Relaxed structures from a DFT study of S on N's site in free-standing monolayer h-BN

They can include metastable forms and reference structures, such as a clean host or a free molecule. Learned potentials proposed many of the starting structures, and made any amorphous part.

A slab (B81N80S, charge -1), relaxed in HSE06:
162
Lattice="22.4557 0 0 -11.2278 19.4472 0 0 0 16" pbc="T T F"
S 0.001 1.442 7.074
B 0 0.133 8.566
B -1.134 2.095 8.562
B 1.134 2.095 8.564
B 2.489 0.004 8.745
B 19.967 0.004 8.744
N 2.459 1.428 8.721
N 19.997 1.429 8.719
N -1.219 3.575 8.722
N 1.219 3.575 8.723
B 0 4.314 8.747
N -9.988 18.765 8.721
N 9.988 18.765 8.721
B 4.981 0 8.841
B 17.476 0 8.84
N 4.971 1.437 8.837
N 17.485 1.437 8.835
B 3.696 2.146 8.789
B 18.76 2.146 8.786
N 3.725 3.591 8.802
N 18.73 3.591 8.799
B -2.459 4.288 8.789
B 2.459 4.288 8.791
B 4.967 4.308 8.843
B 17.489 4.308 8.838
N -2.482 5.746 8.839
N 2.482 5.746 8.842
N 0 5.765 8.816
B -1.242 6.474 8.844
B 1.242 6.474 8.846
B 11.228 15.153 8.84
N -8.74 16.585 8.836
N 8.74 16.585 8.837
N 11.228 16.587 8.8
B -9.991 17.335 8.788
B -7.49 17.295 8.84
B 7.49 17.295 8.841
B 9.992 17.335 8.788
N -7.482 18.725 8.811
N 7.483 18.726 8.811
B 7.479 -0.001 8.887
B 9.978 0 8.905
B 12.478 0 8.905
B 14.977 -0.001 8.886
N 7.476 1.44 8.882
N 9.978 1.44 8.9
N 12.478 1.44 8.899
N 14.98 1.44 8.88
B 6.216 2.155 8.861
B 8.724 2.158 8.89
B 11.228 2.159 8.898
B 13.732 2.158 8.889
B 16.24 2.155 8.858
N 6.226 3.597 8.861
N 8.728 3.6 8.888
N 11.228 3.6 8.895
N 13.728 3.6 8.886
N 16.229 3.597 8.857
B 7.473 4.315 8.878
B 9.976 4.318 8.893
B 12.48 4.318 8.891
B 14.983 4.315 8.874
N 4.981 5.754 8.864
N 7.479 5.759 8.884
N 9.978 5.761 8.893
N 12.477 5.761 8.891
N 14.977 5.759 8.879
N 17.475 5.755 8.858
B -3.726 6.466 8.861
B 3.726 6.466 8.865
B 6.226 6.474 8.881
B 8.727 6.479 8.891
B 11.228 6.481 8.893
B 13.729 6.479 8.887
B 16.23 6.474 8.875
N -3.737 7.915 8.883
N -1.246 7.922 8.879
N 1.247 7.922 8.881
N 3.737 7.915 8.888
N 6.234 7.919 8.893
N 8.731 7.922 8.895
N 11.228 7.923 8.894
N 13.725 7.922 8.891
N 16.222 7.919 8.887
B -4.983 8.637 8.891
B -2.491 8.638 8.89
B 0 8.639 8.89
B 2.492 8.638 8.894
B 4.983 8.637 8.897
B 7.481 8.641 8.897
B 9.979 8.644 8.895
B 12.477 8.644 8.893
B 14.975 8.641 8.891
N -4.989 10.081 8.901
N -2.494 10.083 8.907
N 0 10.084 8.909
N 2.495 10.083 8.911
N 4.989 10.081 8.907
N 7.485 10.084 8.901
N 9.98 10.086 8.894
N 12.476 10.086 8.892
N 14.971 10.084 8.895
B -6.236 10.805 8.899
B -3.741 10.802 8.907
B -1.247 10.802 8.913
B 1.247 10.802 8.915
B 3.741 10.802 8.912
B 6.236 10.805 8.905
B 8.732 10.809 8.895
B 11.228 10.811 8.889
B 13.724 10.809 8.891
N -6.239 12.247 8.9
N -3.743 12.244 8.913
N -1.247 12.244 8.922
N 1.248 12.244 8.923
N 3.743 12.244 8.918
N 6.239 12.247 8.905
N 8.734 12.25 8.89
N 11.228 12.252 8.881
N 13.722 12.25 8.887
B -7.487 12.974 8.889
B -4.991 12.967 8.906
B -2.495 12.965 8.919
B 0 12.964 8.924
B 2.496 12.965 8.922
B 4.991 12.967 8.911
B 7.488 12.974 8.893
B 9.981 12.979 8.877
B 12.475 12.979 8.876
N -7.489 14.414 8.881
N -4.991 14.406 8.903
N -2.495 14.405 8.919
N 0 14.405 8.926
N 2.495 14.405 8.922
N 4.991 14.406 8.907
N 7.489 14.414 8.884
N 9.982 14.418 8.86
N 12.474 14.418 8.858
B -8.739 15.148 8.859
B -6.24 15.131 8.887
B -3.744 15.127 8.909
B -1.248 15.126 8.922
B 1.248 15.126 8.923
B 3.744 15.127 8.912
B 6.241 15.131 8.889
B 8.739 15.148 8.861
N -6.237 16.567 8.874
N -3.742 16.566 8.904
N -1.247 16.566 8.919
N 1.248 16.566 8.919
N 3.743 16.566 8.905
N 6.238 16.567 8.876
B -4.994 17.289 8.884
B -2.497 17.287 8.909
B 0 17.287 8.917
B 2.497 17.287 8.909
B 4.994 17.289 8.885
N -4.991 18.726 8.875
N -2.496 18.727 8.903
N 0 18.727 8.911
N 2.496 18.727 8.903
N 4.991 18.726 8.874

A slab (B81N80S, charge -2, net moment 1 μB), relaxed in r2SCAN+rVV10:
162
Lattice="22.4948 0 0 -11.2474 19.4811 0 0 0 16" pbc="T T F"
S 0.001 1.446 7.098
B 0.001 0.133 8.608
B -1.142 2.101 8.592
B 1.14 2.098 8.599
N 2.466 1.43 8.749
N 20.029 1.431 8.745
N -1.222 3.582 8.749
B 2.495 0.003 8.77
B 17.505 -0.001 8.85
B 20.001 0.003 8.768
N 17.515 1.44 8.849
B 3.704 2.15 8.81
B 18.791 2.151 8.806
N 1.222 3.581 8.754
N 3.733 3.598 8.822
N 18.762 3.598 8.817
B -2.465 4.296 8.809
B 0 4.321 8.772
B 2.465 4.295 8.814
B 17.518 4.316 8.849
N 0 5.775 8.832
N 11.248 16.615 8.823
B -10.008 17.364 8.812
B 10.009 17.365 8.812
N -10.004 18.797 8.753
N -7.494 18.758 8.829
N 7.495 18.758 8.827
N 10.006 18.798 8.754
B 4.991 -0.001 8.853
B 7.493 -0.001 8.884
B 9.996 0 8.893
B 12.499 0 8.893
B 15.002 -0.001 8.882
N 4.981 1.44 8.852
N 7.49 1.442 8.882
N 9.996 1.443 8.891
N 12.5 1.443 8.89
N 15.005 1.442 8.879
B 6.228 2.159 8.868
B 8.74 2.162 8.886
B 11.248 2.163 8.889
B 13.755 2.162 8.884
B 16.267 2.159 8.864
N 6.238 3.603 8.867
N 8.743 3.606 8.884
N 11.248 3.607 8.888
N 13.752 3.606 8.882
N 16.257 3.603 8.863
B 4.977 4.316 8.853
B 7.487 4.323 8.878
B 9.994 4.326 8.886
B 12.501 4.326 8.885
B 15.009 4.323 8.875
N -2.487 5.757 8.852
N 2.487 5.756 8.856
N 4.99 5.765 8.869
N 7.493 5.769 8.881
N 9.996 5.771 8.886
N 12.499 5.771 8.885
N 15.002 5.769 8.878
N 17.505 5.765 8.865
B -3.733 6.478 8.867
B -1.244 6.486 8.854
B 1.245 6.485 8.856
B 3.734 6.478 8.871
B 6.238 6.486 8.879
B 8.743 6.491 8.885
B 11.248 6.492 8.886
B 13.752 6.491 8.883
B 16.257 6.486 8.876
N -3.744 7.93 8.882
N -1.249 7.936 8.879
N 1.249 7.936 8.881
N 3.744 7.929 8.885
N 6.245 7.933 8.886
N 8.746 7.936 8.887
N 11.248 7.937 8.887
N 13.749 7.936 8.886
N 16.25 7.933 8.884
B -4.992 8.652 8.886
B -2.496 8.653 8.886
B 0 8.654 8.885
B 2.496 8.653 8.888
B 4.992 8.652 8.889
B 7.494 8.657 8.888
B 9.996 8.659 8.887
B 12.499 8.659 8.886
B 15.001 8.657 8.886
N -4.997 10.099 8.892
N -2.499 10.1 8.895
N 0 10.101 8.895
N 2.499 10.1 8.896
N 4.998 10.099 8.894
N 7.498 10.102 8.89
N 9.998 10.104 8.887
N 12.498 10.104 8.887
N 14.998 10.102 8.889
B -6.247 10.824 8.891
B -3.748 10.821 8.895
B -1.249 10.821 8.897
B 1.25 10.821 8.898
B 3.748 10.821 8.896
B 6.247 10.824 8.893
B 8.748 10.828 8.888
B 11.248 10.83 8.885
B 13.748 10.828 8.887
N -6.249 12.268 8.892
N -3.749 12.266 8.898
N -1.249 12.266 8.901
N 1.25 12.266 8.901
N 3.75 12.266 8.899
N 6.25 12.268 8.893
N 8.749 12.272 8.886
N 11.248 12.273 8.881
N 13.746 12.271 8.885
B -7.5 12.996 8.887
B -4.999 12.989 8.895
B -2.499 12.987 8.9
B 0 12.987 8.901
B 2.5 12.987 8.9
B 5 12.989 8.895
B 7.501 12.996 8.887
B 9.999 13.001 8.879
B 12.496 13.001 8.878
N -7.501 14.439 8.882
N -4.999 14.431 8.894
N -2.499 14.43 8.9
N 0 14.43 8.902
N 2.5 14.43 8.9
N 5 14.431 8.894
N 7.502 14.439 8.883
N 10 14.443 8.868
N 12.496 14.443 8.868
B -8.753 15.174 8.868
B -6.25 15.157 8.885
B -3.75 15.153 8.896
B -1.25 15.152 8.9
B 1.25 15.152 8.9
B 3.751 15.153 8.896
B 6.251 15.157 8.885
B 8.754 15.174 8.869
B 11.248 15.179 8.853
N -8.754 16.614 8.852
N -6.248 16.596 8.877
N -3.748 16.595 8.893
N -1.249 16.595 8.899
N 1.25 16.595 8.899
N 3.749 16.595 8.892
N 6.249 16.596 8.877
N 8.755 16.614 8.853
B -7.502 17.325 8.853
B -5.001 17.318 8.882
B -2.501 17.317 8.895
B 0 17.317 8.898
B 2.501 17.317 8.894
B 5.002 17.318 8.881
B 7.503 17.325 8.852
N -4.999 18.759 8.877
N -2.5 18.759 8.893
N 0 18.76 8.896
N 2.5 18.759 8.892
N 4.999 18.759 8.875

A slab (B81N80S, charge +1), relaxed in HSE06:
162
Lattice="22.4557 0 0 -11.2278 19.4472 0 0 0 16" pbc="T T F"
S 0 1.44 7.074
B 1.42 2.26 7.956
B 21.036 2.26 7.957
B 11.228 19.248 7.958
N 2.539 1.446 8.213
N 19.917 1.446 8.214
N -1.274 3.637 8.213
N 1.274 3.637 8.212
N -9.963 18.686 8.215
N 9.963 18.686 8.215
B 0 4.351 8.272
B -8.707 19.433 8.273
B 8.708 19.433 8.274
B 3.784 2.172 8.462
B 18.672 2.171 8.463
N 3.753 3.608 8.53
N 18.703 3.607 8.532
B 2.525 4.352 8.462
B 19.931 4.352 8.463
N 0 5.762 8.473
N 11.228 16.554 8.534
B 9.969 17.246 8.465
B 12.487 17.246 8.465
N -7.485 18.727 8.474
N 7.486 18.727 8.474
B 5.001 0 8.578
B 17.455 0 8.579
N 5.002 1.442 8.591
N 17.454 1.442 8.592
N -2.502 5.771 8.593
N 2.502 5.771 8.591
B -1.252 6.491 8.578
B 1.252 6.492 8.578
N -8.728 16.556 8.595
N 8.728 16.556 8.594
B -7.48 17.278 8.58
B 7.48 17.278 8.58
B 7.489 0.001 8.74
B 14.967 0.001 8.74
B 6.251 2.165 8.702
B 16.205 2.165 8.704
N 6.241 3.603 8.739
N 16.215 3.603 8.74
B 5.004 4.33 8.677
B 17.452 4.33 8.679
N 4.993 5.764 8.739
N 17.463 5.764 8.741
B 3.753 6.492 8.703
B 18.703 6.492 8.705
N -1.248 7.921 8.677
N 1.248 7.921 8.676
B -2.497 8.646 8.742
B 0 8.646 8.7
B 2.498 8.646 8.74
N 9.98 14.402 8.743
N 12.476 14.402 8.743
B -6.237 15.122 8.743
B 6.237 15.122 8.742
B 8.73 15.112 8.707
B 11.228 15.11 8.681
B 13.726 15.112 8.707
N -6.24 16.567 8.678
N 6.24 16.567 8.678
B -4.987 17.285 8.701
B 4.988 17.285 8.701
N -4.992 18.728 8.676
N 4.992 18.728 8.677
B 9.981 0.001 8.808
B 12.475 0.001 8.808
N 7.488 1.441 8.759
N 9.981 1.441 8.83
N 12.475 1.441 8.831
N 14.968 1.441 8.76
B 8.737 2.163 8.816
B 13.719 2.163 8.816
N 8.734 3.602 8.846
N 13.722 3.602 8.847
B 7.491 4.325 8.817
B 14.965 4.325 8.818
B 6.243 6.486 8.818
B 16.213 6.486 8.819
N -3.744 7.925 8.762
N 3.745 7.925 8.76
N 6.239 7.923 8.847
N 16.217 7.923 8.849
B -4.994 8.646 8.819
B 4.994 8.646 8.817
N -4.991 10.084 8.835
N -2.495 10.082 8.781
N 0 10.082 8.753
N 2.495 10.082 8.779
N 4.991 10.084 8.832
B -3.743 10.804 8.811
B -1.248 10.805 8.776
B 1.248 10.805 8.775
B 3.744 10.804 8.809
N -6.238 12.244 8.835
N -3.743 12.244 8.812
N -1.248 12.244 8.793
N 1.248 12.244 8.793
N 3.743 12.244 8.811
N 6.238 12.244 8.834
N 8.733 12.244 8.85
B -7.484 12.96 8.821
B -4.99 12.964 8.812
B -2.495 12.965 8.8
B 0 12.965 8.795
B 2.495 12.965 8.8
B 4.99 12.964 8.81
B 7.485 12.96 8.819
B 9.98 12.958 8.821
B 12.476 12.958 8.821
N -7.485 14.403 8.764
N -4.991 14.406 8.781
N -2.496 14.406 8.793
N 0 14.405 8.798
N 2.496 14.406 8.794
N 4.992 14.406 8.78
N 7.485 14.403 8.763
B -3.742 15.125 8.776
B -1.247 15.126 8.795
B 1.248 15.126 8.795
B 3.742 15.125 8.776
N -3.744 16.567 8.753
N -1.248 16.567 8.793
N 1.248 16.567 8.793
N 3.745 16.567 8.753
B -2.494 17.287 8.775
B 0 17.287 8.799
B 2.494 17.286 8.775
N -2.496 18.728 8.778
N 0 18.728 8.809
N 2.496 18.728 8.779
B 11.228 2.162 8.85
N 11.228 3.602 8.879
B 9.982 4.323 8.882
B 12.474 4.323 8.882
N 7.486 5.763 8.85
N 9.981 5.762 8.907
N 12.475 5.762 8.906
N 14.97 5.763 8.851
B 8.735 6.484 8.893
B 11.228 6.483 8.918
B 13.721 6.484 8.892
N 8.733 7.923 8.907
N 11.228 7.923 8.926
N 13.723 7.923 8.905
B 7.487 8.644 8.884
B 9.981 8.643 8.918
B 12.475 8.643 8.917
B 14.969 8.644 8.883
N 7.486 10.084 8.882
N 9.98 10.084 8.907
N 12.475 10.084 8.906
N 14.97 10.084 8.882
B -6.239 10.803 8.854
B 6.239 10.803 8.853
B 8.733 10.802 8.884
B 11.228 10.801 8.893
B 13.723 10.802 8.884
N 11.228 12.244 8.853
N 13.723 12.244 8.85

A slab (B81N80S, net moment 1 μB), relaxed in HSE06:
162
Lattice="22.4557 0 0 -11.2278 19.4472 0 0 0 16" pbc="T T F"
S 0.001 1.441 7.014
B 1.312 2.198 8.158
B 21.145 2.198 8.157
B 11.228 19.374 8.156
N 2.51 1.435 8.371
N 19.946 1.435 8.369
N -1.25 3.617 8.371
N 1.25 3.617 8.371
B 0 4.337 8.411
N -9.968 18.717 8.369
N 9.969 18.717 8.367
B -8.719 19.44 8.411
B 8.72 19.44 8.407
B 3.748 2.159 8.557
B 18.708 2.159 8.554
N 3.742 3.601 8.611
N 18.714 3.601 8.611
B -2.496 4.327 8.556
B 2.496 4.327 8.556
N 0 5.769 8.556
B -1.247 6.486 8.635
B 1.247 6.486 8.634
N 8.731 16.566 8.647
N 11.228 16.567 8.607
B -9.976 17.283 8.554
B -7.482 17.285 8.637
B 7.482 17.285 8.629
B 9.976 17.283 8.551
N -7.479 18.723 8.557
N 7.479 18.723 8.551
B -6.235 19.445 8.637
B 6.235 19.445 8.631
B 14.97 0 8.749
N 4.991 1.439 8.655
N 17.465 1.439 8.651
B 6.237 2.16 8.744
B 16.219 2.16 8.741
B 4.987 4.32 8.729
B 17.469 4.32 8.73
N -2.494 5.763 8.654
N 2.494 5.763 8.652
B -3.741 6.482 8.744
B 3.741 6.482 8.74
N -1.247 7.925 8.702
N 1.248 7.925 8.699
B 0 8.645 8.71
B 2.495 8.644 8.748
N 0 10.085 8.736
B 1.248 10.804 8.748
N 1.248 12.245 8.748
B 0 12.965 8.746
N 0 14.405 8.743
N 2.495 14.405 8.747
B -8.732 15.127 8.742
B -1.247 15.126 8.748
B 1.248 15.126 8.744
B 3.742 15.125 8.745
B 6.237 15.126 8.743
B 8.733 15.127 8.736
B 11.228 15.129 8.725
N -8.731 16.566 8.653
N -6.236 16.565 8.704
N -3.742 16.566 8.741
N 1.247 16.566 8.75
N 3.742 16.566 8.732
N 6.236 16.565 8.694
B -4.989 17.286 8.715
B 2.495 17.286 8.748
B 4.989 17.286 8.705
N -4.989 18.726 8.705
N 4.989 18.726 8.697
B 7.485 0 8.755
B 9.98 0 8.801
B 12.476 0 8.799
N 7.484 1.44 8.784
N 9.98 1.44 8.841
N 12.476 1.44 8.839
N 14.972 1.44 8.78
B 8.732 2.16 8.838
B 13.724 2.16 8.836
N 6.235 3.6 8.782
N 16.221 3.6 8.782
N 4.988 5.76 8.78
N 17.468 5.76 8.783
N -3.742 7.922 8.784
N 3.742 7.922 8.777
B -4.989 8.642 8.839
B -2.495 8.644 8.753
B 4.989 8.642 8.831
N -4.99 10.083 8.842
N -2.495 10.084 8.771
N 2.495 10.084 8.764
N 4.99 10.083 8.832
B -3.743 10.804 8.802
B -1.248 10.804 8.752
B 3.743 10.804 8.793
N -6.238 12.245 8.842
N -3.743 12.244 8.791
N -1.248 12.245 8.752
N 3.743 12.244 8.781
N 6.238 12.245 8.83
B -7.485 12.966 8.838
B -4.99 12.965 8.803
B -2.495 12.965 8.765
B 2.495 12.965 8.757
B 4.99 12.965 8.791
B 7.486 12.966 8.828
N -7.486 14.407 8.783
N -4.99 14.405 8.773
N -2.495 14.405 8.755
N 4.99 14.405 8.761
N 7.486 14.406 8.773
N 9.981 14.408 8.776
N 12.475 14.408 8.78
B -6.237 15.126 8.754
B -3.742 15.125 8.755
N -1.247 16.566 8.753
B -2.495 17.286 8.754
B 0 17.287 8.763
N -2.495 18.727 8.772
N 0 18.727 8.789
N 2.495 18.727 8.767
B 11.228 2.16 8.867
N 8.731 3.601 8.881
N 11.228 3.601 8.914
N 13.725 3.6 8.881
B 7.482 4.32 8.856
B 9.979 4.321 8.922
B 12.477 4.32 8.922
B 14.974 4.32 8.857
N 7.483 5.761 8.893
N 14.973 5.761 8.896
B 6.235 6.481 8.854
B 8.731 6.481 8.94
B 13.725 6.481 8.943
B 16.221 6.481 8.858
N 6.236 7.922 8.875
N 16.22 7.922 8.882
B 7.484 8.643 8.916
B 14.972 8.643 8.923
N 7.485 10.084 8.906
N 14.971 10.084 8.914
B -6.237 10.804 8.869
B 6.237 10.804 8.858
B 8.733 10.806 8.915
B 11.228 10.806 8.939
B 13.723 10.806 8.922
N 8.733 12.247 8.873
N 11.228 12.247 8.891
N 13.723 12.247 8.88
B 9.981 12.968 8.851
B 12.475 12.968 8.854
N 9.979 5.761 8.958
N 12.477 5.761 8.959
B 11.228 6.482 8.973
N 8.731 7.923 8.954
N 11.228 7.923 8.986
N 13.724 7.922 8.959
B 9.98 8.644 8.97
B 12.476 8.644 8.973
N 9.98 10.085 8.954
N 12.476 10.085 8.957

A slab (B81N80S, net moment 1 μB), relaxed in HSE06:
162
Lattice="22.4557 0 0 -11.2278 19.4472 0 0 0 16" pbc="T T F"
S -0.002 1.432 7.067
B 1.311 2.195 8.204
B 21.144 2.195 8.207
B 11.228 19.373 8.22
N 2.509 1.434 8.422
N 19.946 1.434 8.427
N -1.25 3.615 8.411
N 1.25 3.615 8.409
B 0 4.336 8.449
N -9.968 18.717 8.435
N 9.968 18.717 8.438
B -8.719 19.439 8.474
B 8.719 19.439 8.479
B 3.748 2.158 8.598
B 18.708 2.158 8.604
N 3.742 3.601 8.636
N 18.714 3.601 8.641
B -2.496 4.327 8.588
B 2.496 4.327 8.585
N 0 5.769 8.594
B -9.976 17.283 8.618
B 9.976 17.283 8.621
N -7.479 18.723 8.629
N 7.479 18.723 8.637
N 4.99 1.439 8.704
N 17.465 1.439 8.712
B 4.988 4.32 8.738
B 17.468 4.32 8.743
N -2.494 5.764 8.68
N 2.494 5.763 8.678
B -1.247 6.486 8.672
B 1.247 6.486 8.672
N -1.247 7.925 8.749
N 1.247 7.924 8.749
N -8.731 16.567 8.719
N 8.731 16.567 8.723
N 11.228 16.568 8.667
B -7.482 17.285 8.713
B 7.482 17.286 8.72
B -6.235 19.445 8.708
B 6.235 19.445 8.716
B 7.485 0 8.837
B 14.971 0 8.844
N 7.484 1.441 8.835
N 14.972 1.441 8.84
B 6.237 2.16 8.78
B 16.219 2.16 8.786
N 6.235 3.601 8.791
N 16.22 3.601 8.796
B 7.483 4.321 8.847
N 4.988 5.761 8.778
N 17.467 5.761 8.781
B -3.742 6.482 8.756
B 3.741 6.482 8.754
B 6.236 6.481 8.836
B 16.22 6.481 8.84
N -3.742 7.922 8.801
N 3.742 7.922 8.799
B -4.989 8.643 8.844
B -2.495 8.644 8.795
B 0 8.645 8.771
B 2.495 8.644 8.794
B 4.989 8.643 8.842
N -2.495 10.084 8.833
N 0 10.084 8.818
N 2.495 10.084 8.832
B -1.247 10.804 8.839
B 1.248 10.804 8.838
N -7.486 14.407 8.841
N 7.486 14.407 8.844
N 9.981 14.408 8.818
N 12.475 14.408 8.817
B -8.732 15.127 8.796
B -6.237 15.126 8.837
B 6.237 15.126 8.841
B 8.733 15.127 8.799
B 11.228 15.129 8.772
N -6.237 16.566 8.795
N 6.237 16.566 8.801
B -4.989 17.286 8.817
B 4.989 17.286 8.824
N -4.989 18.726 8.794
N 4.99 18.727 8.801
B 9.98 0 8.894
B 12.476 0 8.897
N 9.98 1.441 8.894
N 12.476 1.441 8.896
B 8.732 2.161 8.871
B 11.228 2.161 8.901
B 13.724 2.161 8.874
N 8.731 3.601 8.877
N 11.228 3.602 8.906
N 13.725 3.601 8.88
B 9.979 4.321 8.901
B 12.476 4.322 8.903
B 14.973 4.321 8.851
N 7.484 5.762 8.864
N 9.98 5.762 8.913
N 12.476 5.762 8.915
N 14.972 5.762 8.867
B 8.732 6.482 8.899
B 11.228 6.482 8.924
B 13.724 6.482 8.902
N 6.237 7.922 8.86
N 8.732 7.923 8.912
N 11.228 7.923 8.933
N 13.724 7.923 8.914
N 16.219 7.922 8.863
B 7.484 8.643 8.893
B 9.98 8.644 8.927
B 12.476 8.644 8.928
B 14.971 8.643 8.896
N -4.99 10.083 8.865
N 4.99 10.083 8.863
N 7.485 10.084 8.899
N 9.98 10.085 8.924
N 12.475 10.085 8.925
N 14.971 10.084 8.902
B -6.237 10.804 8.885
B -3.742 10.804 8.858
B 3.743 10.804 8.857
B 6.238 10.804 8.883
B 8.733 10.805 8.907
B 11.228 10.805 8.917
B 13.723 10.805 8.909
N -6.238 12.245 8.883
N -3.743 12.245 8.874
N -1.248 12.245 8.866
N 1.248 12.245 8.866
N 3.743 12.245 8.873
N 6.238 12.245 8.882
N 8.733 12.246 8.889
N 11.228 12.247 8.891
N 13.723 12.246 8.89
B -7.485 12.966 8.874
B -4.99 12.965 8.877
B -2.495 12.965 8.876
B 0 12.965 8.876
B 2.495 12.965 8.877
B 4.99 12.965 8.877
B 7.485 12.966 8.874
B 9.981 12.967 8.87
B 12.475 12.967 8.87
N -4.99 14.406 8.868
N -2.495 14.406 8.887
N 0 14.406 8.894
N 2.495 14.405 8.888
N 4.99 14.406 8.871
B -3.742 15.126 8.874
B -1.248 15.126 8.895
B 1.248 15.126 8.896
B 3.743 15.126 8.877
N -3.742 16.566 8.864
N -1.248 16.567 8.9
N 1.248 16.567 8.902
N 3.742 16.566 8.869
B -2.495 17.287 8.882
B 0 17.287 8.904
B 2.495 17.287 8.886
N -2.495 18.727 8.878
N 0 18.728 8.905
N 2.496 18.727 8.883

A slab (B81N80S, charge -1), relaxed in HSE06:
162
Lattice="22.4557 0 0 -11.2278 19.4472 0 0 0 16" pbc="T T F"
S 0 1.441 7.098
B 0.001 0.134 8.591
B -1.133 2.095 8.589
B 1.132 2.094 8.591
N 2.458 1.429 8.745
N 19.998 1.429 8.744
N -1.219 3.575 8.743
N 1.218 3.574 8.745
N -9.989 18.766 8.743
N 9.989 18.766 8.745
B 2.488 0.004 8.763
B 4.98 0 8.834
B 17.476 0 8.836
B 19.968 0.004 8.765
N 4.97 1.437 8.841
N 17.486 1.438 8.841
B 3.695 2.146 8.805
B 18.761 2.146 8.803
N 3.725 3.591 8.818
N 18.731 3.591 8.814
B -2.459 4.288 8.801
B 0 4.313 8.763
B 2.458 4.287 8.805
B 17.489 4.308 8.845
N -2.482 5.747 8.836
N 2.482 5.746 8.841
N 0 5.765 8.814
B -1.242 6.474 8.831
B 1.242 6.474 8.833
N -1.247 7.923 8.841
N 1.247 7.923 8.845
B -2.491 8.638 8.846
B 0 8.639 8.84
N -2.495 10.083 8.842
N 0 10.084 8.837
N 2.495 10.083 8.848
B -3.741 10.802 8.846
B -1.247 10.802 8.835
B 1.247 10.802 8.839
N -3.743 12.244 8.84
N -1.247 12.245 8.83
N 1.248 12.245 8.833
N 3.743 12.244 8.848
B -4.991 12.967 8.845
B -2.495 12.965 8.832
B 0 12.964 8.829
B 2.496 12.965 8.838
N -4.99 14.406 8.841
N -2.495 14.405 8.83
N 0 14.405 8.827
N 2.495 14.405 8.835
N 4.991 14.406 8.85
B -8.739 15.148 8.848
B -6.24 15.131 8.845
B -3.744 15.127 8.835
B -1.248 15.126 8.829
B 1.248 15.126 8.832
B 3.744 15.127 8.842
B 11.228 15.153 8.843
N -8.74 16.585 8.835
N -6.237 16.567 8.841
N -3.742 16.566 8.838
N -1.247 16.566 8.834
N 1.248 16.566 8.836
N 3.743 16.566 8.843
N 6.238 16.567 8.848
N 8.74 16.585 8.84
N 11.228 16.587 8.813
B -9.991 17.335 8.8
B -7.49 17.295 8.83
B -4.994 17.288 8.841
B -2.497 17.287 8.839
B 0 17.287 8.839
B 2.497 17.287 8.843
B 4.994 17.289 8.846
B 7.49 17.295 8.836
B 9.992 17.336 8.803
N -7.482 18.725 8.814
N -4.991 18.726 8.845
N -2.496 18.727 8.849
N 0 18.727 8.85
N 4.991 18.726 8.849
N 7.483 18.726 8.818
B 7.479 -0.001 8.853
B 9.978 0 8.856
B 12.478 0 8.856
B 14.977 0 8.855
N 7.476 1.44 8.864
N 9.978 1.44 8.869
N 12.478 1.44 8.869
N 14.98 1.44 8.863
B 6.215 2.155 8.858
B 8.724 2.158 8.873
B 11.228 2.159 8.876
B 13.732 2.158 8.871
B 16.24 2.155 8.856
N 6.226 3.597 8.866
N 8.727 3.6 8.885
N 11.228 3.6 8.888
N 13.728 3.6 8.881
N 16.23 3.597 8.861
B 4.966 4.308 8.851
B 7.472 4.315 8.881
B 9.976 4.318 8.892
B 12.479 4.318 8.889
B 14.983 4.315 8.875
N 4.981 5.754 8.865
N 7.479 5.759 8.889
N 9.978 5.761 8.9
N 12.477 5.761 8.897
N 14.977 5.759 8.881
N 17.475 5.755 8.857
B -3.726 6.466 8.85
B 3.726 6.466 8.857
B 6.226 6.474 8.88
B 8.727 6.479 8.897
B 11.228 6.481 8.9
B 13.729 6.479 8.891
B 16.23 6.475 8.871
N -3.737 7.916 8.854
N 3.737 7.916 8.863
N 6.233 7.919 8.883
N 8.731 7.922 8.899
N 11.228 7.923 8.902
N 13.725 7.922 8.892
N 16.222 7.919 8.873
B -4.983 8.637 8.861
B 2.492 8.638 8.852
B 4.983 8.637 8.872
B 7.481 8.641 8.89
B 9.979 8.644 8.899
B 12.477 8.644 8.896
B 14.975 8.641 8.881
N -4.989 10.082 8.857
N 4.989 10.082 8.868
N 7.484 10.084 8.886
N 9.98 10.086 8.895
N 12.476 10.086 8.891
N 14.971 10.084 8.877
B -6.236 10.805 8.863
B 3.742 10.802 8.854
B 6.236 10.805 8.874
B 8.732 10.809 8.887
B 11.228 10.811 8.889
B 13.724 10.809 8.88
N -6.239 12.247 8.856
N 6.239 12.247 8.867
N 8.734 12.25 8.878
N 11.228 12.252 8.879
N 13.722 12.25 8.871
B -7.487 12.974 8.86
B 4.991 12.967 8.855
B 7.488 12.974 8.869
B 9.981 12.979 8.873
B 12.475 12.979 8.869
N -7.489 14.414 8.853
N 7.489 14.414 8.861
N 9.982 14.418 8.858
N 12.474 14.418 8.855
B 6.241 15.131 8.853
B 8.739 15.148 8.854
N 2.496 18.727 8.851
